Relaxed structures from a DFT study of these cases:
- Mg on In's site with added H near the interface of amorphous Al2O3 on amorphous In3GaZn2O8
- Mg on In's site near the interface of amorphous Al2O3 on amorphous In3GaZn2O8

They can include metastable forms and reference structures, such as a clean host or a free molecule. Learned potentials proposed many of the starting structures, and made any amorphous part.

A periodic cell (Al52Ga10HIn29MgO158Zn20, charge +2), relaxed in r2SCAN:
271
Lattice="11 0 0 0 11 0 0 0 26.1985" pbc="T T T"
O 0.355 10.13 0.203
In 8.301 3.506 0.306
O 7.52 9.454 0.257
In 2.534 3.764 0.6
O 5.577 7.114 0.63
Zn 6.88 0.208 0.817
Zn 3.562 0.387 0.772
O 9.259 5.176 1.003
Ga 5.733 5.226 1.058
In 3.498 7.458 1.101
In 9.397 9.166 1.077
O 5.96 3.19 1.163
O 1.352 7.784 1.19
O 3.85 5.215 1.431
In 0.101 6.09 1.407
Zn 0.04 2.513 1.565
O 9.179 2.26 1.702
O 3.284 9.709 1.724
O 3.293 2.08 1.929
Zn 1.346 9.753 1.941
O 1.046 4.016 2.288
O 9.427 7.525 2.404
O 5.828 0.138 2.463
O 0.86 0.849 2.523
O 8.83 10.573 2.551
Zn 8.455 5.753 2.667
In 5.314 2.158 2.811
O 6.529 5.608 2.788
O 3.957 7.293 3.179
Ga 10.324 0.174 3.425
Zn 4.067 5.198 3.41
Ga 2.309 1.59 3.459
Zn 8.844 2.789 3.491
In 4.29 9.508 3.542
O 0.568 6.561 3.633
O 0.212 9.499 3.617
O 7.152 2.023 3.956
O 9.427 4.545 4.025
Ga 10.188 7.779 4.092
In 7.261 10.73 4.108
O 6.144 8.961 4.225
O 3.506 0.405 4.275
O 4.683 3.559 4.259
In 0.632 4.48 4.315
Zn 2.322 7.164 4.283
In 6.374 6.914 4.523
O 10.061 1.561 4.57
O 2.63 5.323 4.845
O 1.75 2.605 4.907
O 8.523 7.149 4.995
O 2.911 8.788 5.213
Zn 1.147 9.565 5.338
O 8.824 10.195 5.543
In 6.313 2.933 5.639
O 6.831 5.046 5.797
O 6.317 0.511 5.941
O 10.835 8.141 5.907
Zn 4.29 0.517 6.015
In 8.95 5.053 6.041
In 3.166 3.861 6.137
O 5.074 6.995 6.197
O 0.094 4.867 6.339
In 9.204 1.058 6.393
Zn 1.13 1.646 6.538
O 4.537 2.357 6.637
O 8.12 2.952 6.769
In 8.855 8.422 6.759
O 1.129 10.71 6.857
Zn 0.391 6.606 7.037
In 3.852 8.331 7.085
Zn 5.801 5.641 7.327
O 10.554 2.022 7.595
O 9.305 6.46 7.664
O 4.32 10.356 7.665
O 2.142 2.832 7.752
O 1.785 7.807 7.887
O 7.144 8.771 7.867
In 6.46 10.769 7.886
O 4.197 4.687 8.012
Ga 0.94 9.511 8.2
O 8.43 0.429 8.335
In 4.061 2.539 8.683
In 8.043 2.497 8.819
O 10.212 9.201 8.859
O 6.061 1.745 8.972
In 0.441 3.122 9.088
O 6.485 5.796 9.211
O 4.398 8.062 9.224
Zn 8.631 5.601 9.253
O 9.368 3.872 9.688
In 6.599 7.897 9.656
Zn 2.249 7.607 9.845
O 1.833 9.728 9.833
In 3.969 10.118 9.889
In 4.506 5.356 9.974
In 9.488 0.016 10.091
O 3.379 1.118 10.053
O 6.179 10.042 10.152
O 10.926 1.438 10.379
O 1.907 3.881 10.363
O 8.575 7.183 10.43
Ga 10.192 8.067 10.388
O 0.562 6.923 10.638
Zn 1.578 0.524 10.68
O 4.655 3.4 10.692
H 6.694 10.609 10.743
O 8.032 1.541 10.873
Zn 6.029 1.976 10.986
O 3.224 6.478 11.117
O 9.918 9.54 11.548
Ga 3.024 2.85 11.571
O 6.191 7.256 11.761
In 9.268 2.869 11.896
In 1.437 5.388 11.894
O 3.755 9.587 12.028
Zn 8.103 6.359 12.178
O 2.138 1.398 12.325
Mg 4.275 7.602 12.346
O 10.858 4.009 12.384
O 7.931 4.504 12.498
O 5.409 1.278 12.656
O 6.112 8.405 12.729
O 2.937 4.179 12.835
Zn 5.251 10.395 12.988
O 10.049 1.369 13.301
Ga 9.936 9.053 13.343
O 8.71 7.653 13.467
Ga 0.872 1.447 13.625
O 0.601 8.372 13.744
In 2.438 9.407 13.689
O 0.883 5.682 14.005
O 3.407 7.532 14.015
Al 10.955 4.225 14.123
Ga 5.897 2.139 14.193
O 5.702 3.968 14.196
Al 7.556 4.261 14.229
Zn 3.879 4.627 14.343
O 7.722 2.442 14.402
O 6.251 10.286 14.62
O 1.337 10.945 14.566
O 0.917 2.897 14.742
In 7.135 8.358 14.65
O 9.402 4.546 14.894
O 9.401 9.953 14.867
Al 0.726 7.09 14.971
In 9.14 1.101 15.226
O 7.28 5.773 15.303
O 3.067 9.394 15.741
O 5.218 1.55 15.85
O 4.038 5.767 15.926
Al 8.977 5.937 15.947
O 10.172 7.255 15.862
Al 3.618 7.632 15.855
O 5.601 7.668 15.971
Al 6.088 0.015 16.23
O 1.898 6.874 16.232
O 2.983 3.523 16.295
Al 1.815 10.521 16.293
Al 5.766 5.843 16.402
Al 9.747 8.964 16.35
Al 1.215 2.654 16.515
O 7.754 0.406 16.733
O 10.366 2.068 16.688
Al 2.353 5.184 16.713
O 8.053 8.486 16.652
O 2.033 1.145 16.879
Al 4.517 2.848 16.93
O 0.277 9.714 16.949
O 0.609 4.316 17.054
O 5.747 4.148 17.174
O 5.471 9.845 17.39
Al 9.761 3.542 17.479
O 8.858 5.105 17.484
Al 6.506 8.272 17.52
O 8.021 2.844 17.865
O 3.839 7.754 17.868
O 6.612 6.387 17.969
Al 7.249 4.421 18.125
O 2.567 10.256 18.218
Al 7.877 1.178 18.337
O 4.2 2 18.422
Al 4.067 9.408 18.361
O 2.528 5.303 18.46
Al 2.518 1.128 18.718
Al 0.816 9.614 18.695
O 1.397 2.572 18.81
Al 2.698 6.965 18.957
Al 1.101 4.372 19.119
O 6.449 0.571 19.189
O 1.307 7.99 19.173
O 9.305 0.851 19.347
O 10.159 3.48 19.253
O 6.8 8.541 19.262
O 10.13 9.084 19.285
O 0.007 5.736 19.493
O 0.77 0.205 19.579
Al 10.861 1.836 19.565
Al 7.195 6.808 19.7
Al 5.047 1.532 19.947
O 7.486 4.739 19.877
Al 10.647 7.434 19.937
Al 9.408 5.04 20.043
O 8.901 6.811 20.062
O 4.508 9.372 20.15
Al 6.357 9.987 20.323
Al 9.452 10.341 20.284
O 3.34 0.882 20.393
O 3.424 6.789 20.546
O 5.874 2.844 20.931
O 1.837 4.307 20.894
O 5.91 6.398 20.872
O 7.95 10.205 21.104
O 0.41 1.909 21.297
Al 6.085 4.649 21.311
Al 4.803 7.773 21.299
O 5.536 0.368 21.416
Al 0.921 0.194 21.489
Al 3.763 10.483 21.504
Al 2.935 5.5 21.635
O 0.138 7.427 21.648
O 2.05 9.835 21.563
O 9.762 4.671 21.743
O 10.385 10.4 21.76
O 6.149 8.778 21.972
Al 1.375 3.092 22.092
O 4.347 4.572 22.199
Al 6.416 1.71 22.261
Al 1.69 8.161 22.407
Al 0.144 5.767 22.576
O 3.616 8.292 22.587
O 8.11 2.153 22.688
Al 7.553 9.506 22.675
O 7.144 4.786 22.815
O 1.919 6.327 22.803
Al 8.702 3.881 22.915
O 2.768 2.389 22.977
O 0.697 4.075 23.321
O 3.942 10.897 23.331
O 0.979 0.424 23.458
Al 4.116 3.4 23.513
O 8.985 8.858 23.495
Al 10.448 9.985 23.459
O 7.018 10.983 23.647
O 5.56 2.373 23.683
Al 2.619 0.869 23.897
O 0.743 8.805 23.883
O 10.118 5.945 24.003
O 5.007 6.412 24.073
Al 8.339 1.229 24.236
Al 6.548 5.716 24.23
Al 4.115 7.863 24.209
Al 5.363 10.744 24.383
Al 9.289 7.368 24.486
O 9.782 0.286 24.585
O 9.278 3.489 24.558
O 7.572 7.058 24.844
O 5.356 9.043 24.834
Al 10.969 4.097 24.908
O 3.99 3.396 25.292
Al 0.468 0.71 25.359
O 2.802 8.032 25.359
O 2.295 0.75 25.583
Al 5.661 2.588 25.599
O 6.565 4.557 25.57
Al 1.015 8.444 25.646
O 7.421 1.754 25.66
O 5.152 0.747 25.841
O 0.363 2.462 25.81
Al 6.54 8.158 25.822
O 10.252 7.829 25.881
O 1.037 5.041 25.986

A periodic cell (Al52Ga10HIn29MgO158Zn20, charge +2), relaxed in r2SCAN:
271
Lattice="11 0 0 0 11 0 0 0 26.1985" pbc="T T T"
O 7.521 9.489 0.249
O 0.32 10.084 0.21
In 8.243 3.529 0.382
In 2.541 3.766 0.641
O 5.546 7.164 0.641
Zn 6.921 0.252 0.819
Zn 3.586 0.37 0.777
O 9.216 5.191 1.018
Ga 5.719 5.272 1.051
In 3.47 7.474 1.099
In 9.387 9.145 1.053
O 5.963 3.213 1.172
O 1.322 7.757 1.168
O 3.841 5.235 1.43
In 0.071 6.069 1.392
Zn 0.035 2.457 1.62
O 9.169 2.257 1.719
O 3.263 9.702 1.734
O 3.285 2.066 1.936
Zn 1.328 9.734 1.947
O 1.032 3.997 2.282
O 5.835 0.155 2.446
O 9.422 7.525 2.385
O 8.825 10.56 2.545
O 0.853 0.813 2.556
Zn 8.443 5.764 2.7
In 5.309 2.163 2.816
O 6.511 5.63 2.778
O 3.932 7.297 3.176
Zn 4.075 5.22 3.416
Ga 10.3 0.135 3.466
Ga 2.314 1.559 3.473
Zn 8.838 2.768 3.519
O 0.546 6.546 3.614
O 0.209 9.471 3.616
In 4.266 9.495 3.554
O 7.136 2.013 3.981
O 9.416 4.534 4.022
Ga 10.179 7.775 4.08
In 7.245 10.733 4.116
O 6.132 8.97 4.21
O 3.541 0.405 4.285
O 4.683 3.574 4.256
In 0.622 4.474 4.309
Zn 2.292 7.16 4.274
In 6.368 6.928 4.513
O 10.052 1.548 4.585
O 2.613 5.322 4.826
O 1.746 2.597 4.899
O 8.512 7.146 4.968
O 2.881 8.782 5.208
Zn 1.121 9.557 5.354
O 8.854 10.187 5.497
In 6.3 2.939 5.657
O 6.831 5.055 5.775
O 10.815 8.13 5.896
Zn 4.332 0.472 6.035
O 6.359 0.487 6.016
In 8.948 5.043 6.041
In 3.162 3.857 6.107
O 5.047 6.999 6.159
O 0.087 4.866 6.329
In 9.159 1.042 6.401
Zn 1.112 1.655 6.533
O 4.515 2.333 6.61
In 8.837 8.424 6.742
O 8.11 2.972 6.769
O 1.095 10.719 6.858
Zn 0.367 6.604 7.041
In 3.808 8.296 7.083
Zn 5.843 5.704 7.306
O 10.526 2.055 7.556
O 9.302 6.464 7.649
O 4.276 10.311 7.676
O 2.133 2.857 7.753
O 7.134 8.756 7.848
O 4.224 4.697 7.945
O 1.741 7.806 7.882
In 6.433 10.754 8.007
Ga 0.918 9.515 8.2
O 8.418 0.45 8.351
In 4.078 2.584 8.648
In 8.059 2.53 8.817
O 10.198 9.222 8.87
O 6.057 1.802 8.952
In 0.412 3.106 9.07
Zn 8.594 5.651 9.246
O 6.504 5.882 9.184
O 4.294 7.88 9.21
O 9.377 3.923 9.687
In 6.57 8.012 9.702
O 1.859 9.726 9.814
In 4.514 5.459 9.868
Zn 2.275 7.603 9.853
In 3.984 10.118 9.899
O 3.323 1.181 10.05
In 9.376 0.02 10.152
O 6.077 10.066 10.155
O 10.883 1.418 10.354
O 1.85 3.843 10.406
O 8.569 7.223 10.444
Ga 10.192 8.088 10.381
O 0.571 6.942 10.619
Zn 1.491 0.447 10.675
O 4.627 3.467 10.661
O 8.041 1.621 10.866
Zn 6.028 1.838 10.926
O 3.208 6.384 11.194
Ga 3.006 2.667 11.386
O 9.955 9.557 11.562
In 1.392 5.384 11.846
O 6.162 7.228 11.773
In 9.266 2.925 11.887
O 3.754 9.552 12.014
Zn 8.085 6.382 12.169
O 2.088 1.347 12.307
O 10.869 4.034 12.412
H 3.951 4.423 12.38
Mg 4.238 7.576 12.384
O 7.938 4.532 12.519
O 5.367 1.27 12.615
Zn 5.449 10.346 12.736
O 3.154 4.072 12.812
O 6.074 8.346 12.77
O 10.038 1.415 13.311
Ga 9.965 9.037 13.346
O 8.712 7.663 13.466
Ga 0.852 1.427 13.63
O 0.642 8.373 13.713
In 2.49 9.456 13.698
O 1.003 5.645 13.995
O 3.366 7.544 14.05
Ga 5.892 2.105 14.15
O 5.667 3.944 14.16
Al 10.987 4.231 14.153
Al 7.534 4.258 14.232
O 7.705 2.446 14.397
Zn 3.828 4.404 14.595
O 6.283 10.315 14.555
O 1.336 10.948 14.588
O 1.013 2.91 14.702
In 7.154 8.392 14.653
O 9.432 4.547 14.908
Al 0.797 7.09 14.931
O 9.428 9.951 14.865
In 9.122 1.094 15.213
O 7.283 5.753 15.307
O 5.223 1.55 15.836
O 10.216 7.25 15.809
O 3.097 9.421 15.761
Al 8.991 5.957 15.933
Al 3.622 7.648 15.873
O 4.038 5.791 15.972
O 5.622 7.681 15.968
Al 6.093 0.008 16.183
O 3.038 3.539 16.283
O 1.899 6.896 16.258
Al 9.79 8.949 16.336
Al 1.835 10.534 16.311
Al 5.774 5.864 16.41
Al 1.219 2.654 16.493
O 10.386 2.093 16.631
O 8.095 8.458 16.649
O 7.752 0.407 16.718
Al 2.34 5.214 16.75
O 2.057 1.168 16.883
Al 4.564 2.831 16.955
O 0.646 4.328 16.991
O 0.3 9.72 16.954
O 5.766 4.153 17.164
Al 9.771 3.557 17.439
O 5.494 9.851 17.37
O 8.878 5.127 17.479
Al 6.534 8.281 17.517
O 8.039 2.856 17.831
O 3.848 7.766 17.881
O 6.62 6.397 17.968
Al 7.267 4.436 18.115
O 2.584 10.278 18.223
Al 7.876 1.191 18.32
O 4.213 2.019 18.444
Al 4.086 9.425 18.35
O 2.532 5.31 18.489
Al 2.527 1.147 18.734
Al 0.83 9.629 18.703
O 1.412 2.597 18.81
Al 2.708 6.98 18.977
O 6.451 0.597 19.176
O 10.181 3.495 19.207
Al 1.11 4.383 19.16
O 1.319 8.009 19.183
O 9.315 0.867 19.32
O 6.806 8.555 19.259
O 10.139 9.101 19.278
O 0.014 5.757 19.454
O 0.783 0.229 19.569
Al 10.866 1.854 19.559
Al 7.196 6.818 19.704
O 7.493 4.753 19.865
Al 10.648 7.448 19.925
Al 5.064 1.559 19.979
Al 9.413 5.051 19.997
O 8.906 6.823 20.043
O 4.512 9.392 20.143
Al 6.355 10.012 20.313
Al 9.451 10.359 20.269
O 3.337 0.914 20.409
O 3.415 6.8 20.574
O 1.819 4.331 20.931
O 5.91 6.412 20.875
O 5.888 2.864 20.964
O 7.948 10.236 21.086
O 0.411 1.925 21.289
Al 6.1 4.661 21.334
Al 4.806 7.791 21.312
O 5.546 0.394 21.404
Al 0.926 0.211 21.487
Al 3.768 10.507 21.497
O 0.129 7.441 21.638
O 2.052 9.848 21.552
O 9.816 4.647 21.664
Al 2.923 5.524 21.677
O 10.384 10.422 21.744
O 6.144 8.813 21.976
Al 1.345 3.109 22.116
O 4.34 4.594 22.224
Al 6.47 1.713 22.306
Al 1.674 8.178 22.403
Al 0.091 5.776 22.561
O 3.599 8.303 22.589
O 8.136 2.29 22.695
Al 7.531 9.59 22.675
O 7.154 4.864 22.834
O 1.868 6.331 22.833
O 2.739 2.422 23.015
Al 8.777 4.073 22.982
O 3.953 10.928 23.312
O 0.983 0.438 23.444
O 0.627 4.069 23.354
Al 10.415 10.01 23.443
Al 4.111 3.415 23.529
O 8.948 8.907 23.491
O 7.011 0.096 23.596
O 5.556 2.402 23.698
O 9.812 5.899 23.811
Al 2.621 0.871 23.895
O 0.714 8.825 23.869
O 4.967 6.448 24.09
Al 6.514 5.767 24.241
Al 4.103 7.916 24.217
Al 8.471 1.464 24.262
Al 9.211 7.385 24.439
Al 5.38 10.808 24.368
O 9.795 0.326 24.582
O 9.303 3.37 24.607
O 5.344 9.102 24.83
O 7.515 7.115 24.86
Al 0.024 3.881 24.973
O 3.974 3.402 25.312
Al 0.491 0.631 25.368
O 2.779 8.056 25.354
O 2.309 0.641 25.573
Al 5.653 2.6 25.605
O 6.55 4.603 25.579
Al 0.988 8.423 25.627
O 7.421 1.792 25.671
O 5.154 0.777 25.845
O 10.236 7.773 25.819
Al 6.506 8.214 25.836
O 0.422 2.358 25.868
O 0.985 4.978 25.977

A periodic cell (Al52Ga10HIn29MgO158Zn20, charge +2), relaxed in r2SCAN:
271
Lattice="11 0 0 0 11 0 0 0 26.1985" pbc="T T T"
O 0.347 10.129 0.207
In 8.283 3.514 0.32
O 7.523 9.462 0.251
In 2.536 3.787 0.596
O 5.564 7.122 0.599
Zn 6.893 0.214 0.837
Zn 3.557 0.409 0.785
Ga 5.725 5.239 1.047
O 9.259 5.19 0.978
In 3.501 7.482 1.108
In 9.395 9.169 1.08
O 5.961 3.203 1.157
O 1.356 7.788 1.187
O 3.846 5.235 1.427
In 0.102 6.096 1.414
Zn 0.042 2.553 1.569
O 9.184 2.283 1.713
O 3.275 9.729 1.732
O 3.281 2.112 1.921
Zn 1.341 9.761 1.948
O 1.041 4.061 2.291
O 9.414 7.538 2.408
O 5.813 0.165 2.462
O 0.862 0.89 2.514
O 8.807 10.599 2.534
Zn 8.45 5.768 2.647
In 5.302 2.183 2.812
O 6.527 5.637 2.76
O 3.96 7.316 3.18
Ga 10.31 0.22 3.383
Zn 4.058 5.224 3.414
Ga 2.302 1.638 3.466
Zn 8.836 2.829 3.501
O 0.557 6.601 3.636
O 0.185 9.538 3.593
In 4.279 9.55 3.556
O 7.144 2.056 3.946
O 9.417 4.588 4.012
Ga 10.163 7.81 4.103
In 7.246 10.774 4.118
O 4.671 3.585 4.246
O 6.138 9.001 4.218
O 3.508 0.461 4.275
In 0.625 4.52 4.32
Zn 2.313 7.204 4.279
In 6.362 6.948 4.495
O 10.049 1.582 4.554
O 1.752 2.655 4.915
O 2.624 5.368 4.851
O 8.495 7.2 5.009
O 2.888 8.84 5.196
Zn 1.115 9.608 5.323
In 6.301 2.977 5.63
O 8.772 10.232 5.576
O 6.814 5.084 5.754
O 6.288 0.581 5.936
O 10.801 8.202 5.896
Zn 4.27 0.607 6.024
In 8.93 5.109 6.032
In 3.151 3.948 6.183
O 5.046 7.036 6.15
O 0.072 4.915 6.321
In 9.22 1.092 6.389
Zn 1.145 1.694 6.542
O 4.521 2.445 6.663
O 8.123 2.997 6.743
In 8.816 8.469 6.798
O 1.093 10.758 6.838
Zn 0.364 6.655 7.028
In 3.824 8.351 7.069
Zn 5.772 5.692 7.293
O 10.556 2.087 7.571
O 4.327 10.398 7.64
O 9.336 6.527 7.651
O 2.133 2.897 7.776
O 1.755 7.839 7.854
In 6.457 10.857 7.886
O 7.135 8.88 7.985
O 4.202 4.787 8.117
Ga 0.921 9.541 8.18
O 8.425 0.501 8.333
In 4.062 2.692 8.723
In 8.061 2.57 8.793
O 6.057 1.809 8.94
O 10.194 9.243 8.857
O 6.617 5.865 9.039
In 0.434 3.103 9.116
Zn 8.613 5.682 9.227
O 4.307 8.053 9.186
O 9.391 3.935 9.684
Zn 2.319 7.554 9.796
In 6.531 8.018 9.778
O 1.875 9.799 9.752
In 4.023 10.186 9.806
In 9.387 0.013 10.12
O 3.38 1.208 10.094
In 4.8 5.463 10.122
O 10.869 1.419 10.379
O 8.547 7.254 10.446
Ga 10.185 8.079 10.363
O 1.898 3.748 10.461
O 0.566 6.934 10.566
O 6.045 10.053 10.564
Zn 1.523 0.492 10.66
O 4.683 3.464 10.754
O 8.03 1.611 10.861
Zn 6.059 1.98 10.931
O 3.155 6.326 11.137
Ga 3.095 2.674 11.528
O 5.92 6.87 11.519
O 9.992 9.56 11.555
In 9.264 2.924 11.841
In 1.378 5.347 11.79
O 3.342 9.307 11.774
Zn 7.783 6.381 12.074
O 2.094 1.298 12.341
Mg 4.263 7.51 12.275
O 10.883 3.969 12.384
O 7.964 4.534 12.504
Zn 5.912 10.62 12.516
O 5.321 1.452 12.622
O 4.402 9.456 12.878
O 2.969 3.916 13.045
O 9.997 1.412 13.336
O 8.44 7.808 13.299
Ga 9.893 9.015 13.319
Ga 0.816 1.336 13.63
H 2.399 3.49 13.728
O 0.56 8.263 13.722
In 2.396 9.305 13.718
O 0.936 5.597 13.966
O 3.524 7.172 14.024
Al 10.96 4.163 14.12
Zn 4.04 5.216 14.103
Ga 5.771 2.3 14.163
O 5.678 4.146 14.165
Al 7.564 4.291 14.213
O 7.618 2.487 14.428
O 6.392 10.326 14.472
O 1.304 10.85 14.58
O 1.021 2.857 14.683
In 7.152 8.414 14.738
O 9.43 4.502 14.905
O 9.418 9.913 14.864
Al 0.709 6.987 14.956
In 9.05 1.107 15.206
O 7.325 5.758 15.34
O 3.01 9.235 15.704
O 5.176 1.553 15.789
O 10.137 7.208 15.801
Al 3.625 7.524 15.912
Al 8.997 5.861 15.986
O 5.62 7.628 15.951
Al 6.071 0.017 16.111
O 4.064 5.707 16.076
O 1.887 6.783 16.211
Al 9.766 8.929 16.34
Al 1.813 10.438 16.304
O 2.949 3.451 16.379
Al 5.805 5.776 16.432
Al 1.24 2.606 16.51
O 10.375 2.039 16.614
O 7.713 0.386 16.703
Al 2.376 5.111 16.739
O 8.073 8.489 16.692
O 2.016 1.071 16.87
Al 4.505 2.813 16.936
O 0.59 4.266 17.037
O 0.286 9.637 16.964
O 5.785 4.076 17.188
O 5.463 9.828 17.298
Al 9.795 3.486 17.475
O 8.87 5.043 17.518
Al 6.511 8.25 17.524
O 8.058 2.772 17.87
O 3.851 7.729 17.876
O 6.62 6.368 17.971
Al 7.274 4.328 18.148
O 2.58 10.196 18.189
Al 7.869 1.109 18.33
O 4.21 1.93 18.415
Al 4.101 9.389 18.357
O 2.51 5.272 18.485
Al 2.517 1.078 18.712
Al 0.825 9.565 18.711
O 1.4 2.529 18.799
Al 2.713 6.931 18.975
Al 1.096 4.33 19.139
O 6.448 0.512 19.195
O 1.315 7.945 19.185
O 9.318 0.791 19.323
O 10.175 3.433 19.258
O 6.788 8.521 19.258
O 10.141 9.043 19.303
O -0.001 5.697 19.49
O 0.794 0.168 19.569
Al 10.869 1.789 19.565
Al 7.192 6.779 19.696
O 7.49 4.686 19.884
Al 10.647 7.392 19.945
Al 5.045 1.482 19.955
Al 9.405 5.003 20.038
O 8.895 6.776 20.054
O 4.514 9.34 20.145
Al 6.357 9.954 20.344
Al 9.452 10.299 20.292
O 3.336 0.832 20.393
O 3.435 6.755 20.562
O 5.87 2.802 20.932
O 1.83 4.276 20.906
O 5.916 6.362 20.867
O 7.952 10.181 21.113
O 0.415 1.876 21.292
Al 6.084 4.61 21.314
Al 4.815 7.734 21.319
O 5.532 0.33 21.422
Al 0.929 0.166 21.491
Al 3.758 10.432 21.517
Al 2.933 5.469 21.646
O 2.039 9.796 21.556
O 9.763 4.648 21.739
O 0.13 7.393 21.655
O 10.389 10.381 21.761
O 6.162 8.749 21.972
Al 1.363 3.064 22.105
O 4.347 4.54 22.197
Al 6.422 1.667 22.271
Al 1.683 8.137 22.414
Al 0.139 5.741 22.584
O 3.619 8.299 22.581
O 8.112 2.147 22.675
Al 7.551 9.5 22.694
O 7.142 4.772 22.813
O 1.92 6.306 22.809
Al 8.698 3.871 22.914
O 2.761 2.369 22.982
O 0.683 4.053 23.328
O 3.937 10.882 23.337
O 0.979 0.402 23.454
Al 4.116 3.372 23.512
O 8.987 8.856 23.507
Al 10.451 9.984 23.466
O 7.018 -0.001 23.638
O 5.559 2.348 23.685
Al 2.614 0.85 23.904
O 0.738 8.789 23.884
O 10.097 5.918 24.004
O 5.013 6.428 24.019
Al 8.361 1.267 24.246
Al 6.544 5.72 24.218
Al 4.122 7.877 24.208
Al 5.365 10.759 24.39
Al 9.291 7.358 24.492
O 9.785 0.292 24.587
O 9.266 3.445 24.556
O 7.571 7.059 24.838
O 5.37 9.052 24.82
Al 10.955 4.084 24.916
O 3.991 3.397 25.287
Al 0.463 0.71 25.375
O 2.809 8.044 25.355
O 2.287 0.743 25.587
Al 5.658 2.585 25.604
O 6.556 4.565 25.559
O 7.418 1.755 25.669
Al 1.017 8.441 25.65
O 5.145 0.752 25.849
O 0.358 2.461 25.816
Al 6.546 8.166 25.815
O 10.255 7.823 25.885
O 1.028 5.042 25.978
